Relaxed structures: I-4 InPS4(100) on F-43m InAs(100)

3 cells of InPS4(100) on 8 of InAs(100), with [001] along [01-1]; the film is strained by +1.8% and −5.0% in the plane and +2.8% along its normal. The learned potential PET-MAD placed the film on the substrate, for up to three pairs of terminations. DFT then relaxed up to 6 Å on each side of the interface, with the rest of the substrate held and the rest of the film rigid, and the same atoms of each slab alone.

The interface (64 As, 85 In, 21 P and 84 S atoms), relaxed in r2SCAN+rVV10:
254
Lattice="0 8.6093 0 -17.2187 0 0 0 0 60.48" pbc="T T F"
As -10.766 0.004 7.606
As -2.156 0.004 7.606
As -15.07 4.309 7.606
As -6.461 4.309 7.606
In -10.762 1.643 9.536
In -2.152 1.643 9.536
In -15.068 2.656 9.522
In -6.458 2.656 9.522
In -15.066 5.948 9.536
In -6.457 5.948 9.536
In -10.763 6.961 9.522
In -2.154 6.961 9.522
As -17.215 2.158 10.976
As -12.92 2.157 10.975
As -8.605 2.158 10.976
As -4.31 2.157 10.975
As -12.91 6.463 10.976
As -8.615 6.462 10.975
As -4.301 6.463 10.976
As -0.005 6.462 10.975
In -17.195 0.006 12.524
In -12.938 0.006 12.523
In -8.585 0.006 12.524
In -4.329 0.006 12.523
In -12.89 4.311 12.524
In -8.634 4.31 12.523
In -4.281 4.311 12.524
In -0.025 4.31 12.523
As -15.066 0 14.036
As -10.762 0 14.036
As -6.457 0 14.036
As -2.152 0 14.036
As -15.066 4.305 14.036
As -10.762 4.305 14.036
As -6.457 4.305 14.036
As -2.152 4.305 14.036
In -15.066 2.152 15.557
In -10.762 2.152 15.557
In -6.457 2.152 15.557
In -2.152 2.152 15.557
In -15.066 6.457 15.557
In -10.762 6.457 15.557
In -6.457 6.457 15.557
In -2.152 6.457 15.557
As -12.914 2.152 17.079
As -8.609 2.152 17.079
As -4.305 2.152 17.079
As 0 2.152 17.079
As -12.914 6.457 17.079
As -8.609 6.457 17.079
As -4.305 6.457 17.079
As 0 6.457 17.079
In -12.914 0 18.601
In -8.609 0 18.601
In -4.305 0 18.601
In 0 0 18.601
In -12.914 4.305 18.601
In -8.609 4.305 18.601
In -4.305 4.305 18.601
In 0 4.305 18.601
As -15.066 0 20.123
As -10.762 0 20.123
As -6.457 0 20.123
As -2.152 0 20.123
As -15.066 4.305 20.123
As -10.762 4.305 20.123
As -6.457 4.305 20.123
As -2.152 4.305 20.123
In -15.066 2.152 21.645
In -10.762 2.152 21.645
In -6.457 2.152 21.645
In -2.152 2.152 21.645
In -15.066 6.457 21.645
In -10.762 6.457 21.645
In -6.457 6.457 21.645
In -2.152 6.457 21.645
As -12.914 2.152 23.167
As -8.609 2.152 23.167
As -4.305 2.152 23.167
As 0 2.152 23.167
As -12.914 6.457 23.167
As -8.609 6.457 23.167
As -4.305 6.457 23.167
As 0 6.457 23.167
In -12.914 0 24.689
In -8.609 0 24.689
In -4.305 0 24.689
In 0 0 24.689
In -12.914 4.305 24.689
In -8.609 4.305 24.689
In -4.305 4.305 24.689
In 0 4.305 24.689
As -15.066 0 26.211
As -10.762 0 26.211
As -6.457 0 26.211
As -2.152 0 26.211
As -15.066 4.305 26.211
As -10.762 4.305 26.211
As -6.457 4.305 26.211
As -2.152 4.305 26.211
In -10.613 2.139 27.738
In -15.05 2.174 27.723
In -6.458 2.175 27.746
In -6.406 6.443 27.736
In -10.679 6.473 27.723
In -2.234 6.454 27.704
In -2.187 2.144 27.766
In -15.052 6.438 27.763
As -12.852 2.211 29.213
As -8.561 6.439 29.233
As -4.315 2.195 29.276
As -17.173 2.288 29.321
As -0.073 6.254 29.255
As -12.856 6.559 29.261
As -4.273 6.646 29.274
As -8.56 2.157 29.366
In -16.881 8.56 30.387
In -12.315 4.362 30.611
In -4.293 4.44 30.691
In -7.983 8.537 30.739
In -13.169 0.153 30.8
In -5.164 0.168 30.78
In -8.45 4.345 30.88
In -0.175 4.313 31.143
As -15.134 7.575 32.099
S -1.867 1.722 32.319
As -10.582 5.157 32.311
As -6.305 4.67 32.378
S -5.718 2.477 32.581
As -2.378 3.962 32.569
S -9.56 8.367 32.721
S -12.867 2.059 32.869
S -4.025 7.926 32.956
S -15.738 0.534 33.584
P -2.734 0.571 33.875
P -8.549 1.19 33.857
In -16.091 3.951 33.896
In -10.952 3.413 34.143
P -13.973 1.2 34.394
S -1.254 8.06 34.748
S -7.031 0.021 34.98
In -5.679 2.187 34.974
S -12.692 8.409 35.115
S -9.765 1.734 35.47
S -3.33 1.702 35.507
S -4.325 6.173 35.593
S -14.757 2.506 35.692
S -15.647 6.312 35.661
S -9.827 6.368 35.704
S -0.762 4.116 35.766
S -6.804 4.072 36.098
S -12.352 4.326 36.064
In -2.534 7.42 36.842
P -16.838 5.244 36.984
P -5.344 5.17 37.036
In -8.058 7.544 37.011
P -10.939 5.352 37.101
In -13.839 7.366 37.071
S -3.935 4.115 38.081
S -9.605 4.272 38.214
S -15.436 4.379 38.229
S -0.752 6.375 38.25
S -6.338 6.356 38.379
S -12.014 6.448 38.463
S -12.772 2.009 38.563
S -7.046 2.011 38.565
S -1.278 1.997 38.556
S -15.221 8.498 38.809
S -9.481 8.498 38.809
S -3.742 8.498 38.809
P -13.873 0.943 39.922
P -8.133 0.943 39.922
P -2.394 0.943 39.922
In -16.74 3.109 39.92
In -11 3.109 39.92
In -5.261 3.109 39.92
S -12.519 8.502 41.035
S -6.78 8.502 41.035
S -1.04 8.502 41.035
S -14.986 1.984 41.284
S -9.246 1.984 41.284
S -3.507 1.984 41.284
S -15.63 6.294 41.461
S -9.89 6.294 41.461
S -4.151 6.294 41.461
S -12.351 4.193 41.705
S -6.611 4.193 41.705
S -0.872 4.193 41.705
P -16.743 5.248 42.819
P -11.003 5.248 42.819
P -5.264 5.248 42.819
In -13.87 7.413 42.816
In -8.13 7.413 42.816
In -2.391 7.413 42.816
S -15.389 4.198 43.931
S -9.649 4.198 43.931
S -3.91 4.198 43.931
S -12.116 6.289 44.18
S -6.377 6.289 44.18
S -0.637 6.289 44.18
S -12.76 1.989 44.357
S -7.021 1.989 44.357
S -1.281 1.989 44.357
S -15.221 8.498 44.601
S -9.481 8.498 44.601
S -3.742 8.498 44.601
P -13.873 0.943 45.715
P -8.133 0.943 45.715
P -2.394 0.943 45.715
In -16.74 3.109 45.713
In -11 3.109 45.713
In -5.261 3.109 45.713
S -12.519 8.502 46.827
S -6.78 8.502 46.827
S -1.04 8.502 46.827
S -14.986 1.984 47.076
S -9.246 1.984 47.076
S -3.507 1.984 47.076
S -15.63 6.294 47.253
S -9.89 6.294 47.253
S -4.151 6.294 47.253
S -12.346 4.169 47.506
S -6.606 4.169 47.506
S -0.867 4.169 47.506
P -16.729 5.217 48.611
P -10.989 5.217 48.611
P -5.25 5.217 48.611
In -13.858 7.405 48.612
In -8.118 7.405 48.612
In -2.379 7.405 48.612
S -15.337 4.179 49.685
S -9.597 4.179 49.685
S -3.858 4.179 49.685
S -12.07 6.305 49.965
S -6.331 6.305 49.965
S -0.591 6.305 49.965
S -12.862 2.06 50.12
S -7.122 2.06 50.12
S -1.382 2.06 50.12
S -15.109 8.442 50.565
S -9.369 8.442 50.565
S -3.63 8.442 50.565
In -16.329 2.197 50.883
In -10.59 2.197 50.883
In -4.85 2.197 50.883
P -13.631 0.907 51.685
P -7.892 0.907 51.685
P -2.152 0.907 51.685
S -12.328 8.521 52.692
S -6.589 8.521 52.692
S -0.849 8.521 52.692
S -14.859 2.092 52.847
S -9.12 2.092 52.847
S -3.38 2.092 52.847

The strained slab of I-4 InPS4(100) alone (21 In, 21 P and 84 S atoms), relaxed in r2SCAN+rVV10:
126
Lattice="0 8.6093 0 -17.2187 0 0 0 0 33.6" pbc="T T F"
S -12.921 2.353 6.804
S -7.182 2.354 6.805
S -1.442 2.354 6.805
S -15.566 0.385 6.984
S -9.826 0.386 6.984
S -4.087 0.386 6.984
P -14.083 1.173 8.008
P -8.343 1.173 8.009
P -2.604 1.174 8.008
In -16.972 2.176 8.606
In -11.233 2.177 8.605
In -5.493 2.176 8.606
S -12.636 8.51 8.921
S -6.897 8.51 8.92
S -1.157 8.51 8.92
S -15.565 6.354 9.566
S -9.826 6.354 9.567
S -4.087 6.354 9.567
S -14.79 2.204 9.661
S -9.051 2.203 9.662
S -3.311 2.204 9.662
S -12.27 4.194 9.892
S -6.531 4.194 9.893
S -0.791 4.194 9.892
P -16.665 5.291 10.939
P -10.925 5.292 10.94
P -5.186 5.292 10.94
In -13.823 7.485 10.935
In -8.083 7.486 10.935
In -2.344 7.485 10.935
S -15.295 4.323 12.125
S -9.556 4.324 12.125
S -3.816 4.324 12.125
S -12.005 6.446 12.26
S -6.265 6.446 12.259
S -0.526 6.445 12.259
S -12.681 2.083 12.52
S -6.941 2.083 12.52
S -1.202 2.083 12.52
S -15.128 8.567 12.766
S -9.388 8.567 12.766
S -3.649 8.567 12.766
P -13.78 1.013 13.879
P -8.04 1.013 13.879
P -2.301 1.013 13.879
In -16.647 3.178 13.877
In -10.907 3.178 13.877
In -5.168 3.178 13.877
S -12.426 8.572 14.992
S -6.687 8.572 14.992
S -0.947 8.572 14.992
S -14.893 2.054 15.241
S -9.153 2.054 15.241
S -3.414 2.054 15.241
S -15.537 6.363 15.417
S -9.798 6.363 15.417
S -4.058 6.363 15.417
S -12.258 4.263 15.662
S -6.519 4.263 15.662
S -0.779 4.263 15.662
P -16.65 5.317 16.775
P -10.91 5.317 16.775
P -5.171 5.317 16.775
In -13.777 7.483 16.773
In -8.037 7.483 16.773
In -2.298 7.483 16.773
S -15.296 4.267 17.888
S -9.556 4.267 17.888
S -3.817 4.267 17.888
S -12.023 6.358 18.137
S -6.284 6.358 18.137
S -0.544 6.358 18.137
S -12.667 2.059 18.314
S -6.928 2.059 18.314
S -1.188 2.059 18.314
S -15.128 8.567 18.558
S -9.388 8.567 18.558
S -3.649 8.567 18.558
P -13.78 1.013 19.671
P -8.04 1.013 19.671
P -2.301 1.013 19.671
In -16.647 3.178 19.669
In -10.907 3.178 19.669
In -5.168 3.178 19.669
S -12.426 8.572 20.784
S -6.687 8.572 20.784
S -0.947 8.572 20.784
S -14.893 2.054 21.033
S -9.153 2.054 21.033
S -3.414 2.054 21.033
S -15.537 6.363 21.21
S -9.798 6.363 21.21
S -4.058 6.363 21.21
S -12.253 4.238 21.462
S -6.513 4.238 21.462
S -0.774 4.238 21.462
P -16.636 5.287 22.567
P -10.896 5.287 22.567
P -5.157 5.287 22.567
In -13.765 7.475 22.569
In -8.025 7.475 22.569
In -2.286 7.475 22.569
S -15.244 4.249 23.641
S -9.504 4.249 23.641
S -3.765 4.249 23.641
S -11.978 6.374 23.922
S -6.238 6.374 23.922
S -0.498 6.374 23.922
S -12.769 2.13 24.077
S -7.029 2.13 24.077
S -1.29 2.13 24.077
S -15.016 8.512 24.522
S -9.276 8.512 24.522
S -3.537 8.512 24.522
In -16.236 2.267 24.84
In -10.497 2.267 24.84
In -4.757 2.267 24.84
P -13.538 0.976 25.642
P -7.799 0.976 25.642
P -2.059 0.976 25.642
S -12.235 8.591 26.649
S -6.496 8.591 26.649
S -0.756 8.591 26.649
S -14.766 2.161 26.803
S -9.027 2.161 26.803
S -3.287 2.161 26.803

The interface (64 As, 85 In, 21 P and 84 S atoms), relaxed in r2SCAN+rVV10:
254
Lattice="0 8.6093 0 -17.2187 0 0 0 0 57.6" pbc="T T F"
In -12.908 4.301 6.922
In -4.298 4.301 6.922
In -17.212 8.605 6.922
In -8.603 8.605 6.922
As -14.72 0.003 7.048
As -11.098 0.003 7.047
As -6.111 0.003 7.048
As -2.489 0.003 7.047
As -15.403 4.307 7.047
As -10.415 4.308 7.048
As -6.794 4.307 7.047
As -1.806 4.308 7.048
In -15.065 2.156 8.648
In -10.762 2.154 8.647
In -6.456 2.156 8.648
In -2.152 2.154 8.647
In -15.066 6.458 8.647
In -10.761 6.461 8.648
In -6.457 6.458 8.647
In -2.151 6.461 8.648
As -8.61 2.145 10.183
As 0 2.145 10.183
As -12.914 2.159 10.184
As -4.304 2.159 10.184
As -12.914 6.45 10.183
As -8.609 6.464 10.184
As -4.305 6.45 10.183
As 0 6.464 10.184
In -12.914 0 11.693
In -8.609 0 11.693
In -4.305 0 11.693
In 0 0 11.693
In -12.914 4.305 11.693
In -8.609 4.305 11.693
In -4.305 4.305 11.693
In 0 4.305 11.693
As -15.066 0 13.215
As -10.762 0 13.215
As -6.457 0 13.215
As -2.152 0 13.215
As -15.066 4.305 13.215
As -10.762 4.305 13.215
As -6.457 4.305 13.215
As -2.152 4.305 13.215
In -15.066 2.152 14.737
In -10.762 2.152 14.737
In -6.457 2.152 14.737
In -2.152 2.152 14.737
In -15.066 6.457 14.737
In -10.762 6.457 14.737
In -6.457 6.457 14.737
In -2.152 6.457 14.737
As -12.914 2.152 16.259
As -8.609 2.152 16.259
As -4.305 2.152 16.259
As 0 2.152 16.259
As -12.914 6.457 16.259
As -8.609 6.457 16.259
As -4.305 6.457 16.259
As 0 6.457 16.259
In -12.914 0 17.78
In -8.609 0 17.78
In -4.305 0 17.78
In 0 0 17.78
In -12.914 4.305 17.78
In -8.609 4.305 17.78
In -4.305 4.305 17.78
In 0 4.305 17.78
As -15.066 0 19.303
As -10.762 0 19.303
As -6.457 0 19.303
As -2.152 0 19.303
As -15.066 4.305 19.303
As -10.762 4.305 19.303
As -6.457 4.305 19.303
As -2.152 4.305 19.303
In -15.066 2.152 20.824
In -10.762 2.152 20.824
In -6.457 2.152 20.824
In -2.152 2.152 20.824
In -15.066 6.457 20.824
In -10.762 6.457 20.824
In -6.457 6.457 20.824
In -2.152 6.457 20.824
As -12.914 2.152 22.346
As -8.609 2.152 22.346
As -4.305 2.152 22.346
As 0 2.152 22.346
As -12.914 6.457 22.346
As -8.609 6.457 22.346
As -4.305 6.457 22.346
As 0 6.457 22.346
In -12.914 0 23.868
In -8.609 0 23.868
In -4.305 0 23.868
In 0 0 23.868
In -12.914 4.305 23.868
In -8.609 4.305 23.868
In -4.305 4.305 23.868
In 0 4.305 23.868
As -6.466 4.287 25.425
As -2.159 4.309 25.421
As -15.057 4.368 25.361
As -10.758 4.39 25.376
As -6.422 8.534 25.435
As -15.025 8.59 25.394
As -10.787 8.584 25.369
As -2.185 8.562 25.442
In -15.272 2.204 26.798
In -10.746 2.176 26.761
In -6.282 2.102 26.917
In -2.074 2.15 26.956
In -15.125 6.457 26.988
In -10.738 6.506 27.004
In -6.47 6.382 27.057
In -2.056 6.406 27.059
As -12.899 2.109 28.335
As -8.636 2.454 28.257
As -17.166 1.739 28.468
As -12.9 5.971 28.496
As -8.581 7.064 28.458
As -4.267 2.461 28.56
As -17.177 6.728 28.642
As -4.31 6.173 28.758
In -17.029 4.2 29.223
In -13.222 8.315 29.335
In -4.071 0.06 29.489
In -8.878 4.787 29.504
S -9.208 1.322 30.14
S -12.813 3.173 30.38
S -1.886 0.324 30.717
S -6.871 3.576 30.738
S -15.019 0.671 30.866
In -4.282 4.246 30.957
S -1.718 3.896 31.065
P -7.849 1.999 31.622
P -13.58 1.745 31.793
In -10.369 4.158 31.753
In -15.717 4.429 31.801
P -2.05 1.981 31.917
S -6.538 0.525 32.124
S -11.994 0.593 32.417
S -3.838 2.289 32.754
S -5.622 5.278 33.042
S -3.189 7.28 33.132
S -0.482 1.659 33.195
S -8.935 2.529 33.233
S -9.238 7.161 33.156
S -14.22 2.886 33.313
S -14.966 7.16 33.259
S -11.753 5.093 33.624
S -0.143 5.09 33.691
P -4.429 6.225 34.392
In -7.443 8.402 34.423
In -13.137 8.319 34.533
P -10.318 6.181 34.598
In -1.547 8.455 34.569
P -16.041 6.188 34.723
S -3.185 5.151 35.631
S -8.91 5.17 35.686
S -5.608 7.314 35.692
S -14.593 5.227 35.819
S -11.33 7.353 35.931
S -17.032 7.41 36.018
S -11.978 2.929 36.133
S -6.249 2.938 36.126
S -0.53 2.987 36.168
S -14.435 0.821 36.38
S -8.695 0.821 36.38
S -2.956 0.821 36.38
P -13.087 1.876 37.493
P -7.348 1.876 37.493
P -1.608 1.876 37.493
In -15.954 4.042 37.491
In -10.214 4.042 37.491
In -4.475 4.042 37.491
S -11.733 0.826 38.606
S -5.994 0.826 38.606
S -0.254 0.826 38.606
S -14.2 2.917 38.855
S -8.46 2.917 38.855
S -2.721 2.917 38.855
S -14.844 7.227 39.032
S -9.105 7.227 39.032
S -3.365 7.227 39.032
S -11.565 5.126 39.276
S -5.826 5.126 39.276
S -0.086 5.126 39.276
P -15.957 6.181 40.389
P -10.217 6.181 40.389
P -4.478 6.181 40.389
In -13.084 8.346 40.387
In -7.345 8.346 40.387
In -1.605 8.346 40.387
S -14.603 5.131 41.502
S -8.864 5.131 41.502
S -3.124 5.131 41.502
S -17.07 7.221 41.751
S -11.33 7.221 41.751
S -5.591 7.221 41.751
S -11.974 2.922 41.928
S -6.235 2.922 41.928
S -0.495 2.922 41.928
S -14.435 0.821 42.172
S -8.695 0.821 42.172
S -2.956 0.821 42.172
P -13.087 1.876 43.286
P -7.348 1.876 43.286
P -1.608 1.876 43.286
In -15.954 4.042 43.284
In -10.214 4.042 43.284
In -4.475 4.042 43.284
S -11.733 0.826 44.398
S -5.994 0.826 44.398
S -0.254 0.826 44.398
S -14.2 2.917 44.647
S -8.46 2.917 44.647
S -2.721 2.917 44.647
S -14.844 7.227 44.824
S -9.105 7.227 44.824
S -3.365 7.227 44.824
S -11.56 5.101 45.077
S -5.82 5.101 45.077
S -0.081 5.101 45.077
P -15.943 6.15 46.182
P -10.204 6.15 46.182
P -4.464 6.15 46.182
In -13.072 8.338 46.183
In -7.333 8.338 46.183
In -1.593 8.338 46.183
S -14.551 5.112 47.256
S -8.812 5.112 47.256
S -3.072 5.112 47.256
S -17.024 7.237 47.536
S -11.285 7.237 47.536
S -5.545 7.237 47.536
S -12.076 2.993 47.691
S -6.336 2.993 47.691
S -0.597 2.993 47.691
S -14.323 0.766 48.136
S -8.583 0.766 48.136
S -2.844 0.766 48.136
In -15.543 3.13 48.454
In -9.804 3.13 48.454
In -4.064 3.13 48.454
P -12.846 1.84 49.256
P -7.106 1.84 49.256
P -1.366 1.84 49.256
S -11.542 0.845 50.263
S -5.803 0.845 50.263
S -0.063 0.845 50.263
S -14.073 3.025 50.418
S -8.334 3.025 50.418
S -2.594 3.025 50.418
